Relaxed surfaces of VS3Na3O12 (R-3)

Miller indices refer to the conventional cell with roughly a = 13.4 Å, c = 9.1 Å. A slab's termination, or an adsorbate's site, needn't be the most stable one. Unless it was free, the lattice is the bulk crystal's, which may come from another functional.

A (4-2-23) slab (30 Na, 120 O, 30 S and 10 V atoms, net moment 20 μB), relaxed in r2SCAN with the first 92 atoms held:
190
Lattice="9.7737 0 0 0.4326 21.3783 0 0 0 28.5072" pbc="T T F"
O 6.9 2.197 11.646
O 6.073 7.94 11.717
O 1.628 15.107 11.738
V 4.866 6.342 11.796
O 3.66 4.745 11.876
O 2.833 10.487 11.946
O 8.537 18.956 11.854
O 8.63 4.787 11.978
Na 1.491 18.176 11.997
O 8.08 9.162 12.094
O 1.123 20.9 12.208
O 5.917 10.298 12.294
O 6.984 21.237 12.305
Na 0.455 10.031 12.385
O 6.069 13.371 12.372
O 6.456 15.792 12.374
S 6.688 9.07 12.493
O 6.283 5.134 12.58
S 6.938 1.248 12.744
Na 1.164 5.544 12.791
O 4.282 15 12.777
S 9.337 13.063 12.862
V 2.649 13.86 12.907
Na 3.703 0.799 13.024
O 1.017 12.721 13.038
S 5.736 14.657 12.953
S 7.702 5.094 13.071
O 8.357 1.208 13.234
S 8.385 18.651 13.322
O 8.617 11.929 13.44
O 9.004 14.35 13.443
Na 4.844 17.69 13.43
O 8.088 6.483 13.51
O 9.156 17.422 13.521
O 4.176 6.82 13.606
O 6.993 18.559 13.721
O 6.01 1.555 13.836
Na 3.808 9.545 13.818
O 1.207 1.597 13.939
O 2.466 17.233 13.868
V 0 0 14.018
O 6.536 8.764 13.96
O 3.671 12.614 14.077
O 9 19.781 14.098
O 7.74 4.145 14.169
Na 6.399 11.833 14.219
O 4.196 19.823 14.201
O 3.213 2.82 14.316
O 6.03 14.558 14.43
O 1.05 3.956 14.516
O 2.118 14.895 14.527
Na 5.363 3.688 14.607
O 1.203 7.028 14.594
O 1.59 9.45 14.596
S 1.822 2.727 14.715
O 1.85 20.17 14.803
O 9.189 8.657 14.999
S 2.504 16.284 14.966
Na 6.504 20.58 15.013
S 4.47 6.721 15.084
V 7.557 7.518 15.13
S 0.87 8.315 15.175
Na 9.043 15.835 15.246
O 5.925 6.379 15.26
S 3.268 20.13 15.293
S 3.518 12.309 15.544
O 3.923 16.244 15.456
O 3.222 0.141 15.732
O 3.75 5.586 15.663
O 4.137 8.008 15.665
O 4.29 11.08 15.743
Na 9.751 11.347 15.652
O 9.084 0.478 15.829
O 2.127 12.216 15.943
Na 8.715 3.202 16.04
O 7.374 10.891 16.091
O 1.577 16.591 16.058
O 1.669 2.422 16.182
V 5.34 15.036 16.241
O 6.547 16.633 16.161
O 8.578 6.272 16.299
O 4.133 13.438 16.32
Na 1.532 5.491 16.442
O 9.104 13.481 16.423
O 3.306 19.181 16.391
O 8.553 17.855 16.538
O 1.164 8.216 16.653
O 7.025 8.552 16.749
O 6.39 18.992 16.739
O 6.11 0.686 16.816
O 6.497 3.107 16.819
Na 0.929 18.724 16.829
O 6.73 17.787 7.593
O 9.174 17.821 7.795
O 8.997 9.689 7.928
Na 0.758 8.108 8.044
O 8.935 12.109 8.361
S 7.887 17.914 8.46
Na 1.511 18.31 8.545
S 8.517 10.696 8.849
O 7.072 10.638 9.036
O 7.839 19.382 9.039
Na 5.292 16.916 9.326
O 4.004 18.911 9.255
O 1.664 6.529 9.44
O 2.449 8.795 9.454
O 1.119 14.361 9.491
Na 3.152 1.286 9.556
O 3.325 3.798 9.607
Na 4.988 9.06 9.634
O 7.744 16.999 9.611
V 0.336 12.59 9.816
O 1.918 11.529 9.944
O 3.177 15.588 9.86
O 4.266 11.105 10.058
O 1.028 16.702 10.121
O 1.153 19.855 10.076
O 0.989 0.907 10.241
S 2.341 7.545 10.231
O 9.246 10.696 10.156
S 1.799 15.465 10.275
O 3.844 7.144 10.419
S 4.359 19.391 10.599
O 9.067 21.333 10.608
Na 6.288 11.964 10.717
V 7.492 20.132 10.693
O 4.196 20.84 10.745
S 0.772 21.086 10.742
O 5.841 19.066 10.84
S 3.106 11.438 10.868
S 3 3.654 11.02
O 1.565 3.799 11.304
Na 9.334 2.701 11.358
O 3.309 12.829 11.38
O 9.061 13.161 11.371
O 3.514 2.368 11.507
Na 8.612 16.098 11.499
O 1.777 7.711 11.566
O 3.648 18.621 11.622
S 7.157 17.777 16.902
O 6.734 13.722 17.007
Na 1.571 14.208 17.041
O 4.333 2.29 17.165
S 7.241 9.958 17.201
S 9.415 0.291 17.289
V 2.676 1.279 17.363
S 5.8 1.972 17.443
Na 4.125 9.452 17.39
O 1.114 0.034 17.461
S 8.148 13.782 17.485
S 8.408 5.961 17.772
O 8.447 15.258 17.76
O 9.18 20.464 17.778
O 9.014 1.505 17.982
O 9.152 4.712 17.959
O 8.549 9.986 17.96
Na 4.958 4.711 18.071
O 6.169 10.321 18.121
O 1.361 10.571 18.072
O 4.716 15.532 18.086
Na 3.761 17.681 18.056
O 2.493 4.488 18.238
O 7.028 5.893 18.186
V 0.239 8.791 18.283
O 7.034 17.503 18.426
O 9.116 7.061 18.535
Na 7.121 20.854 18.585
O 8.275 12.988 18.683
O 6.043 1.867 18.88
O 2.366 2.141 18.976
Na 5.916 12.385 19.032
O 1.2 15.068 19.112
O 1.733 17.442 19.137
S 2.549 3.649 19.448
O 3.371 10.246 19.405
V 7.925 16.135 19.354
Na 9.237 3.126 19.542
S 1.935 10.463 19.457
S 4.948 15.272 19.562
O 6.435 14.962 19.752
O 1.215 9.154 19.891
O 4.272 14.028 19.926
S 1.204 16.316 19.902
O 3.857 3.745 20.059
O 9.469 16.69 20.18
O 1.421 3.857 20.344
O 1.555 11.562 20.318
O 4.581 16.465 20.271
Na 2.152 13.705 20.794
O 1.791 16.085 21.201

A (31-42) slab (24 Na, 96 O, 24 S and 8 V atoms, net moment 16 μB), relaxed in r2SCAN with the first 72 atoms held:
152
Lattice="8.2973 0 0 1.9624 21.3848 0 0 0 27.752" pbc="T T F"
O 1.595 11.081 11.577
O 10.069 20.715 11.551
Na 6.41 21.282 11.645
Na 7.621 17.809 11.691
O 9.467 16.382 11.786
O 2.041 7.3 11.868
O 3.592 18.196 11.944
O 6.072 8.056 12.039
O 8.001 2.402 12.064
S 6.556 2.197 12.173
S 5.498 11.628 12.244
O 4.827 12.972 12.238
O 3.18 15.166 12.165
O 2.286 4.963 12.549
O 4.816 6.124 12.491
O 5.76 19.221 12.464
O 3.482 2.376 12.644
O 6.012 3.537 12.587
V 4.149 4.25 12.568
V 5.13 14.942 12.568
O 4.501 10.664 12.671
O 5.433 16.913 12.897
S 4.762 18.257 12.891
S 1.742 6.303 12.962
O 7.08 14.719 12.97
O 2.226 0.444 13.096
O 8.594 6.098 13.071
O 6.669 11.689 13.191
O 6.257 1.2 13.267
O 9.09 13.503 13.349
Na 2.64 12.075 13.444
Na 3.851 8.603 13.49
O 8.489 9.17 13.584
O 8.665 18.804 13.558
S 2.766 1.64 13.746
Na 2.447 20.406 13.766
S 8.097 14.332 14.006
Na 2.081 16.951 13.986
O 2.374 6.801 14.168
O 4.16 18.552 14.194
Na 8.223 3.896 14.308
Na 7.012 7.369 14.262
O 1.773 2.468 14.403
O 4.606 14.771 14.485
O 4.194 4.282 14.561
O 2.269 9.873 14.681
O 8.637 15.527 14.656
O 3.783 1.252 14.782
S 9.121 9.668 14.79
S 8.063 19.099 14.861
O 7.392 20.443 14.855
O 6.362 5.308 15.081
O 7.381 13.596 15.108
V 5.733 1.029 15.184
O 8.577 11.009 15.203
V 6.714 11.721 15.184
O 4.851 12.434 15.166
O 6.047 9.847 15.261
O 7.066 18.135 15.288
O 6.035 2.999 15.514
S 5.365 4.343 15.508
O 7.683 0.806 15.587
S 4.307 13.774 15.579
O 4.791 7.915 15.713
O 2.862 13.569 15.688
O 9.234 19.161 15.808
O 8.822 8.671 15.884
O 3.358 20.975 15.966
Na 6.416 16.074 16.107
Na 5.205 19.547 16.061
O 0.97 4.891 16.175
O 2.756 16.642 16.201
O 7.617 8.379 7.764
O 1.601 7.417 8.052
O 3.608 4.378 8.274
O 7.896 6.017 8.254
O 5.363 15.498 8.323
S 8.41 7.376 8.411
Na 5.696 5.333 8.515
O 9.133 10.983 9.322
Na 3.812 13.812 9.303
O 9.703 21.318 9.253
S 5.878 16.091 9.535
S 2.966 4.261 9.568
O 7.288 16.353 9.636
O 2.075 3.12 9.734
Na 4.825 9.798 9.803
O 3.156 11.675 9.77
O 5.167 17.422 9.826
O 1.903 19.017 9.754
O 2.13 5.487 9.855
V 2.274 7.488 9.923
O 8.565 7.676 9.917
O 2.748 16.091 9.959
O 2.578 9.416 10.085
V 3.31 17.886 10.08
S 2.004 10.849 10.168
S 9.46 20.322 10.274
O 4.433 7.399 10.381
O 8.073 19.898 10.448
Na 0.904 1.315 10.51
O 4.08 4.235 10.592
O 6.387 6.04 10.652
O 1.539 14.201 10.664
O 5.48 15.111 10.654
Na 8.371 4.929 10.778
O 6.096 11.33 10.931
O 5.928 1.704 10.969
Na 8.195 12.74 11.237
S 2.082 15.431 11.185
S 5.456 6.893 11.367
Na 8.002 9.359 11.404
Na 2.861 6.612 16.348
S 5.407 9.079 16.385
Na 2.668 3.231 16.515
S 0.483 0.54 16.567
O 4.767 4.642 16.821
O 4.935 14.267 16.783
Na 2.492 11.042 16.974
O 5.383 0.86 17.098
O 1.027 1.77 17.088
O 4.476 9.931 17.101
O 6.783 11.736 17.16
Na 1.662 14.656 17.242
O 4.752 17.458 17.304
O 6.43 8.572 17.371
S 3.365 17.034 17.478
S 0.561 5.122 17.584
O 8.285 6.555 17.667
V 9.515 19.471 17.672
O 2.297 8.295 17.835
V 8.589 8.483 17.829
O 10.077 21.265 17.793
Na 6.038 6.173 17.949
O 8.733 10.484 17.897
O 7.658 19.935 17.926
O 7.707 4.296 17.982
O 8.787 12.852 18.018
O 2.625 18.339 17.998
O 5.537 21.003 18.116
S 7.897 11.71 18.184
S 6.947 21.265 18.217
Na 7.051 2.159 18.449
O 1.73 4.989 18.43
O 3.123 16.038 18.499
Na 5.167 10.638 19.237
S 2.453 8.595 19.341
O 5.5 0.473 19.429
O 2.967 9.955 19.498
O 7.255 11.594 19.478
O 0.964 8.554 19.7
O 3.246 7.592 19.988

A (01-11) slab (30 Na, 120 O, 30 S and 10 V atoms, net moment 20 μB), relaxed in r2SCAN with the first 85 atoms held:
190
Lattice="13.4841 0 0 -6.7435 14.6307 0 0 0 28.4869" pbc="T T F"
S 9.083 2.307 11.704
O -0.172 9.947 11.746
O -1.991 11.564 11.722
O 8.309 3.585 11.898
V 0 7.956 11.89
O 5.174 12.327 11.881
O 0.171 5.965 12.034
O 1.99 4.349 12.057
Na 11.117 4.844 12.117
S 4.4 13.606 12.076
O 7.864 11.721 12.344
O 0.3 12.211 12.31
S -0.732 11.193 12.373
S 5.142 1.288 12.46
O 3.891 2.001 12.639
O 1.381 0.122 12.808
Na -3.461 9.573 12.823
O 3.203 13.197 12.815
Na 1.126 14.313 12.907
O 5.243 14.546 12.89
O 9.359 1.639 12.963
O 8.297 7.989 13.045
O 6.307 2.031 13.053
V 6.742 3.978 13.067
O 7.176 5.925 13.08
O -1.557 14.598 13.088
O 4.124 6.317 13.171
O 1.498 8.041 13.243
Na 5.614 8.274 13.227
O -1.381 7.834 13.325
O 3.538 9.391 13.318
Na -3.282 13.014 13.311
O 9.593 5.956 13.494
S 8.342 6.668 13.674
O 6.44 10.377 13.823
O -1.124 10.866 13.79
S 7.472 11.394 13.761
Na 2.367 3.112 14.016
O -0.172 1.991 14.1
O 11.494 3.607 14.076
S 2.34 8.981 14.057
V 0 0 14.243
O 5.175 4.371 14.235
O 1.566 10.26 14.252
S 4.401 5.65 14.43
O -4.753 11.024 14.411
O 6.912 12.64 14.387
Na 4.374 11.519 14.471
S -0.732 3.236 14.726
O 7.864 3.765 14.697
O 0.3 4.254 14.664
S -1.601 7.963 14.813
O -2.852 8.675 14.992
Na 10.023 1.616 15.176
O 3.203 5.24 15.169
O 5.243 6.589 15.244
O 8.121 6.796 15.162
Na 1.127 6.356 15.26
O 2.616 8.314 15.316
O 8.298 0.032 15.399
O -1.557 6.642 15.442
O -0.436 8.706 15.407
V -0.001 10.652 15.42
O 0.433 12.599 15.434
O -2.619 12.991 15.524
O 1.498 0.085 15.597
Na 5.614 0.318 15.58
O 3.538 1.434 15.672
Na 10.202 5.058 15.664
O 5.36 14.509 15.679
O 2.849 12.63 15.848
S 1.599 13.342 16.027
O -1.123 2.909 16.143
S 7.473 3.438 16.114
O 6.441 2.42 16.177
S 2.34 1.025 16.411
Na -4.376 9.786 16.37
O 4.751 10.281 16.43
O 6.569 8.665 16.453
O 1.566 2.303 16.606
V 6.741 6.674 16.597
O -1.569 11.045 16.588
O 6.912 4.683 16.741
O 8.731 3.067 16.765
S -2.342 12.324 16.783
O 1.205 12.686 7.376
O 0.56 7.294 8.204
O -2.188 7.048 8.304
Na 5.07 7.057 8.41
Na 2.835 11.208 8.391
O 0.239 14.599 8.526
O 2.898 7.654 8.606
O 8.24 9.232 8.576
O 5.208 9.394 8.618
O 1.295 9.518 8.613
S 0.591 13.055 8.636
V -0.437 5.708 8.701
O -3.265 10.666 8.744
S 1.57 8.122 8.938
O -0.699 12.391 8.865
Na -1.093 9.98 8.974
O 6.461 3.224 9.219
O 4.44 4.584 9.347
S -4.526 10.214 9.355
O 8.086 11.52 9.427
O 6.613 5.611 9.605
V 6.785 1.376 9.713
S -2.437 6.944 9.757
Na -2.744 12.636 9.777
O 1.513 12.878 9.756
S 5.804 4.438 9.877
O 1.005 4.929 9.962
O -1.813 5.592 10.102
S 4.967 9.452 10.057
O 9.683 6.955 10.185
O 3.748 10.224 10.331
O 1.379 7.921 10.429
O -1.6 7.98 10.466
Na 3.148 2.978 10.607
Na 7.697 7.873 10.575
O 4.943 8.085 10.648
O -4.322 9.774 10.736
V 6.796 11.96 10.745
O -6.314 13.905 10.714
O 1.476 1.4 10.751
O 6.145 10.096 10.764
O 4.134 14.256 10.811
O 8.213 1.329 10.917
O 10.266 2.647 10.939
O 5.342 1.144 10.952
O -3.903 14.028 11.073
Na 12.327 1.581 11.176
Na 3.206 6.593 11.162
S 1.567 0.061 11.316
O 5.665 4.139 11.336
S 0.703 4.696 11.426
O -0.314 3.674 11.574
Na 2.327 11.224 11.768
Na 4.35 3.691 16.728
O 1.117 10.409 17.054
O 7.005 10.91 17.095
S 11.933 0.022 17.197
S 5.969 9.888 17.188
O 10.648 0.684 17.387
Na 3.659 8.159 17.42
O -3.541 11.977 17.519
O 1.42 13.43 17.526
O 0.05 4.933 17.623
Na -5.652 12.987 17.554
O -1.488 13.293 17.579
O 2.636 0.4 17.688
O 2.328 5.71 17.666
O 13.067 0.815 17.762
V -0.046 2.867 17.796
O 5.289 6.489 17.847
O 7.997 6.867 17.789
O -3.275 7.837 17.756
O 5.266 13.319 17.781
O 10.734 4.871 17.898
Na 3.644 11.639 17.914
S 1.271 5.141 18.486
Na -1.34 6.846 18.503
O 5.539 9.521 18.525
S 0.914 10.068 18.503
S 9.048 7.811 18.634
O 6.615 0.69 18.686
Na 9.023 1.735 18.707
O 0.066 8.911 18.707
O 8.401 9.087 18.738
V -0.03 13.221 18.803
O 11.971 3.043 18.947
O 1.54 3.683 18.891
O 4.601 4.403 18.896
O 2.274 9.827 19.04
S 10.995 4.238 19.19
S 5.063 5.769 19.216
O 0.328 11.287 19.165
O 0.958 5.956 19.646
O 9.786 3.601 19.739
Na 3.476 2.604 19.759
O 6.311 5.741 19.946
O 4.035 6.57 19.866
O 9.236 7.076 19.86
O -1.868 5.151 20.127
S 6.46 0.833 20.185
Na 2.172 7.749 20.246
Na 8.334 5.129 20.525
O 5.148 1.312 20.559
O -0.161 13.947 20.551
O 7.571 1.572 20.732

A (21-31) slab (18 Na, 72 O, 18 S and 6 V atoms, net moment 12 μB), relaxed in r2SCAN with the first 55 atoms held:
114
Lattice="8.2973 0 0 -0.6027 14.1575 0 0 0 29.0125" pbc="T T F"
V 6.714 10.068 11.652
O 0.525 6.942 11.776
O 4.851 10.772 11.765
O 0.339 13.906 11.837
O 4.763 2.807 11.942
Na 3.049 4.708 11.864
O 7.381 11.924 11.924
S 5.331 7.285 12.328
S 4.307 12.013 12.419
O 2.862 11.791 12.489
S 0.368 3.221 12.698
O 7.668 2.195 12.94
O 7.995 4.543 12.941
O 4.338 7.978 13.127
O 6.348 6.713 13.275
Na 2.491 9.398 13.297
Na 7.018 0.018 13.364
O 3.359 0.558 13.56
O 1.539 3.106 13.64
V 0.001 6.419 13.629
O 6.759 9.731 13.617
O 4.939 12.279 13.697
Na 1.28 12.82 13.894
Na 5.807 3.439 13.96
O 1.951 6.125 13.983
O 3.961 4.86 14.131
O 0.303 8.294 14.317
O 0.63 10.643 14.317
S -0.367 9.616 14.559
S 3.992 0.825 14.838
O 5.436 1.046 14.769
S 2.967 5.553 14.929
O 0.917 0.913 15.333
O 3.536 10.031 15.316
Na 5.249 8.13 15.394
O 7.356 13.089 15.421
O 3.448 2.066 15.492
O 7.774 5.896 15.481
V 1.584 2.769 15.605
O 8.019 3.473 15.718
O 3.09 13.8 15.729
O 3.507 6.607 15.789
Na 5.614 11.566 15.816
O 2.251 4.626 15.877
O 7.328 9.665 15.895
S -0.401 14.144 16.281
O 6.03 4.492 16.441
S 7.474 4.714 16.372
S 2.933 10.08 16.651
O 1.936 9.053 16.893
O 2.263 11.402 16.893
O 7.505 0.679 17.079
Na 5.659 2.1 17.25
O 0.616 13.571 17.227
Na 1.286 6.877 17.316
O 6.266 11.176 7.474
O 2.479 0.867 7.709
Na -0.019 12.147 7.814
O 2.208 12.621 7.751
O 4.178 14.07 7.828
S 2.697 13.938 8.165
O 4.705 9.575 8.482
S 5.583 10.724 8.669
O 4.716 11.825 9.228
O 0.127 7.719 9.57
O 4.019 3.227 9.711
Na 4.196 7.801 9.673
O 6.641 10.418 9.699
V 4.838 13.768 9.695
O 2.827 13.946 9.703
Na 7.97 1.844 10.048
Na 2.608 11.222 9.956
O 5.711 1.478 10.145
O 0.613 12.212 10.066
O 6.97 13.599 10.112
O 6.347 3.726 10.298
S 5.169 2.872 10.522
Na 7.216 5.731 10.535
O 2.243 8.264 10.677
S 0.793 8.078 10.803
S -0.294 12.899 10.967
O 0.957 3.194 11.342
O 6.013 8.205 11.346
O 0.285 9.344 11.431
Na 2.85 1.204 11.515
O 4.788 6.223 11.459
O 4.619 13.202 11.562
O 1.694 2.416 17.523
O -0.197 4.982 17.641
O 5.568 7.463 17.618
O 4.126 9.948 17.573
V 2.609 13.286 17.605
O 4.568 12.915 17.819
O 3.608 1.004 18.102
Na 0.026 10.203 18.12
O 6.616 11.769 18.054
Na 4.735 5.297 18.159
S 2.775 2.197 18.554
O 3.709 3.321 18.562
O 7.69 8.024 18.676
S 5.647 12.56 18.796
S 6.314 7.571 18.884
O 2.142 12.784 19.419
V 4.299 9.985 19.508
O 6.152 13.699 19.51
Na 0.679 -0.001 19.665
O 6.175 6.361 19.663
O 5.615 8.704 19.725
O 2.422 10.35 19.681
O 2.122 1.894 19.803
O 4.999 11.648 19.86
O 0.342 11.428 20.186
S 1.775 11.597 20.331
O 2.303 11.817 21.635

A (02-21) slab (18 Na, 72 O, 18 S and 6 V atoms, net moment 12 μB), relaxed in r2SCAN with the first 56 atoms held:
114
Lattice="9.7737 0 0 0.4737 9.7638 0 0 0 30.4327" pbc="T T F"
O 5.925 6.245 11.835
S 6.938 0.531 11.93
O 7.74 3.759 11.88
O 1.164 8.514 12.239
O 7.025 8.858 12.171
O 1.05 3.749 12.276
Na 3.703 0.258 12.384
O 8.357 0.719 12.385
Na 5.363 3.552 12.478
O 3.213 2.646 12.615
O 3.75 5.722 12.554
O 6.01 1.301 12.763
O 1.207 1.386 12.835
O 8.578 6.622 12.809
S 1.822 2.746 13.012
Na 1.532 5.992 13.291
V 0 0 13.633
Na 8.715 3.772 13.975
S 8.426 7.018 14.254
O 9.041 8.378 14.431
O 1.669 3.142 14.457
O 4.237 8.462 14.503
O 6.497 4.041 14.712
O 7.034 7.118 14.652
Na 4.885 6.212 14.788
O 1.891 9.045 14.882
Na 6.545 9.506 14.883
O 9.084 1.249 15.027
O 9.197 6.015 14.991
O 3.222 0.906 15.095
S 3.31 9.233 15.336
O 4.323 3.519 15.431
O 2.507 6.005 15.386
S 5.777 3.294 15.744
O 6.11 1.884 15.812
V 2.691 2.564 16.066
O 9.045 3.244 16.32
S 9.378 1.834 16.388
O 1.058 1.609 16.701
O 3.347 8.887 16.746
S 2.545 5.659 16.796
O 2.159 4.222 17.037
O 6.071 3.879 17.105
O 6.431 8.877 17.141
Na 9.084 5.386 17.25
O 3.964 5.847 17.251
Na 0.97 8.68 17.344
O 8.658 1.087 17.42
O 8.595 7.774 17.481
O 1.618 6.43 17.629
O 3.712 1.987 17.675
O 6.588 6.514 17.701
S 7.203 7.874 17.878
Na 6.44 1.357 18.157
V 5.381 5.128 18.499
Na 4.322 8.9 18.841
O 7.704 7.359 7.422
O 5.337 8.06 7.513
O 2.906 1.188 7.825
O 5.958 5.758 7.905
S 6.425 7.272 8.037
O 3.808 3.343 8.503
S 3.022 2.035 8.987
V 5.016 4.623 8.973
Na 3.879 8.954 9.018
O 1.737 2.549 9.463
O 6.474 7.527 9.537
O 8.701 3.255 9.695
Na 9.342 1.069 9.833
O 1.616 8.91 9.904
O 6.361 3.841 9.987
Na 0.918 4.546 10.018
O 3.809 1.415 10.052
O 8.174 5.496 10.236
O 4.158 5.779 10.188
O 6.901 0.865 10.528
S 7.795 4.071 10.473
O 9.212 8.197 10.537
O 1.301 6.638 10.785
S 0.903 8.036 10.826
V 7.576 7.221 11.135
O 4.13 7.856 11.381
S 4.477 6.461 11.526
S 3.537 2.362 19.123
O 7.035 8.312 19.322
O 4.179 3.7 19.364
O 9.235 3.901 19.373
O 2.142 2.471 19.526
Na 1.66 4.882 19.538
O 2.147 8.914 19.574
Na 9.702 1.54 19.772
O 6.876 4.408 19.77
O 4.269 1.324 19.868
O 8.605 6.108 19.924
O 4.785 6.511 19.932
S 8.289 4.657 20.206
O 7.386 1.302 20.301
O 9.717 8.608 20.349
S 1.403 8.317 20.69
O 1.589 6.85 20.791
V 8.049 7.75 20.888
S 5.054 6.7 21.384
O 8.398 4.365 21.623
O 6.528 6.678 21.645
S 7.431 1.024 21.745
O 4.492 7.991 21.791
Na 4.582 0.378 21.901
Na 6.135 3.917 21.983
O 1.728 8.926 21.979
O 7.54 9.289 21.955
O 4.455 5.61 22.172
O 8.735 1.278 22.302
O 6.327 1.732 22.445
Na 2.625 6.997 22.833

A (10-11) slab (12 Na, 48 O, 12 S and 4 V atoms, net moment 8 μB), relaxed in r2SCAN with the first 37 atoms held:
76
Lattice="8.2973 0 0 2.5651 7.9163 0 0 0 29.9351" pbc="T T F"
O 1.936 3.912 11.765
S 5.532 7.815 11.813
O 4.104 5.052 11.917
O 3.507 1.242 12.031
Na 8.372 5.5 12.028
O 7.773 0.472 12.119
O 5.924 2.805 13.12
O 4.816 7.485 13.096
Na 1.286 2.238 13.22
O 2.286 6.407 13.534
S 10.039 7.809 13.481
O 8.594 7.652 13.652
V 4.149 5.741 13.788
O 8.001 3.831 13.923
O 6.012 5.075 14.041
S 6.556 3.673 14.094
Na 4.447 1.328 14.356
O 8.106 0.762 14.455
O 3.482 3.997 14.479
O 2.226 2.324 15.544
O 6.257 3.094 15.456
Na 8.223 5.982 15.547
O 4.194 6.43 15.658
S 2.766 3.667 15.763
O 6.362 7.57 15.81
O 1.773 4.666 16.109
S 5.365 6.801 16.532
Na 0.484 1.202 16.647
O 3.783 3.644 16.869
O 6.035 5.535 16.982
O 9.268 7.538 16.98
V 5.733 3.566 17.322
O 5.43 1.598 17.663
O 4.763 7.51 17.664
O 7.683 3.488 17.776
Na 2.684 5.93 17.997
S 6.1 0.331 18.113
O 9.593 7.651 8.306
O 4.812 0.899 8.53
O 6.765 3.097 8.515
O 7.524 6.403 8.692
O 9.155 3.642 8.816
S 8.197 7.665 8.856
Na 2.545 1.968 9.071
S 7.919 3.157 9.387
Na 5.821 5.282 9.67
O 8.305 1.69 9.832
O 3.616 3.847 9.97
V 10.479 7.85 10.215
O 8.614 7.871 10.371
O 2.358 5.882 10.454
O 7.511 3.821 10.65
O 4.54 7.87 10.686
Na 5.417 2.255 10.935
S 2.968 4.628 11.029
O 6.503 6.775 11.529
O 1.385 2.449 18.554
S 8.732 3.509 18.826
O 7.315 0.729 18.944
O 7.723 7.487 18.916
O 9.304 4.829 19.022
Na 3.197 1.182 19.216
O 5.251 3.987 19.261
Na 6.355 5.953 19.905
O 8.059 3.237 20.194
O 2.988 6.559 20.223
S 4.928 3.409 20.618
V 7.397 1.532 20.669
O 5.522 2 20.684
O 3.488 3.202 20.716
O 5.064 7.53 21.013
Na 2.06 4.791 21.349
S 3.684 7.183 21.363
O 0.411 0.641 21.631
O 5.527 4.268 21.609
O 3.508 6.39 22.558
